Relaxed crystal structures

CoGaCrO4 (Imma), relaxed in r2SCAN:
{"group": "Imma", "cell": {"a": 5.878, "b": 5.896, "c": 8.339}, "sites": [["Co", "4e", 0, 0.25, 0.1248], ["Cr", "4b", 0, 0, 0.5], ["Ga", "4d", 0.25, 0.25, 0.75], ["O", "8h", 0, 0.9763, 0.2614], ["O", "8i", 0.2729, 0.25, 0.9884]]}

MnGaRuO6 (P42nm), relaxed in r2SCAN:
{"group": "P4_2nm", "cell": {"a": 4.496, "c": 8.845}, "sites": [["Ga", "2a", 0, 0, 0], ["Mn", "2a", 0, 0, 0.3305], ["Ru", "2a", 0, 0, 0.667], ["O", "4c", 0.3102, 0.3102, 0.995], ["O", "4c", 0.2991, 0.2991, 0.3304], ["O", "4c", 0.3074, 0.3074, 0.67]]}

Ga2CrMoO6 (R3), relaxed in r2SCAN:
{"group": "R3", "cell": {"a": 5.023, "c": 13.997}, "sites": [["Ga", "3a", 0, 0, 0.144], ["Cr", "3a", 0, 0, 0.3437], ["Mo", "3a", 0, 0, 0.6513], ["Ga", "3a", 0, 0, 0.8529], ["O", "9b", 0.3067, 0.018, 0.246], ["O", "9b", 0.6878, 0.0038, 0.7518]]}
